Relaxed crystal structures

HgTe (P2/c), relaxed in r2SCAN+rVV10:
{"group": "P2/c", "cell": {"a": 10.171, "b": 4.484, "c": 8.169, "beta": 86.9}, "sites": [["Hg", "2e", 0, 0.8326, 0.25], ["Hg", "4g", 0.3404, 0.2172, 0.061], ["Te", "4g", 0.1738, 0.7602, 0.9886], ["Te", "2f", 0.5, 0.5577, 0.25]]}

Hg3Te2Se (P31), relaxed in r2SCAN+rVV10:
{"group": "P3_1", "cell": {"a": 7.753, "c": 10.133}, "sites": [["Hg", "3a", 0.5589, 0.7794, 0.3333], ["Hg", "3a", 0.5684, 0.4429, 0.6711], ["Hg", "3a", 0.8718, 0.7589, 0.9984], ["Te", "3a", 0.321, 0.4882, 0.5032], ["Te", "3a", 0.8477, 0.0224, 0.1638], ["Se", "3a", 0.8363, 0.4889, 0.8372]]}

Hg3Te2Se (C2), relaxed in r2SCAN:
{"group": "C2", "cell": {"a": 7.891, "b": 4.676, "c": 10.198, "beta": 91.54}, "sites": [["Hg", "2a", 0, 0.696, 0], ["Hg", "4c", 0.3582, 0.6612, 0.3404], ["Se", "2b", 0, 0.5024, 0.5], ["Te", "4c", 0.2426, 0.2671, 0.1696]]}

Hg3Te2Se (P3112), relaxed in r2SCAN+rVV10:
{"group": "P3_112", "cell": {"a": 7.764, "c": 10.107}, "sites": [["Hg", "3a", 0.8956, 0.1044, "1/3"], ["Hg", "3a", 0.2286, 0.7714, "1/3"], ["Hg", "3a", 0.5506, 0.4494, "1/3"], ["Se", "3b", 0.166, 0.834, "5/6"], ["Te", "3b", 0.5121, 0.4879, "5/6"], ["Te", "3b", 0.8466, 0.1534, "5/6"]]}
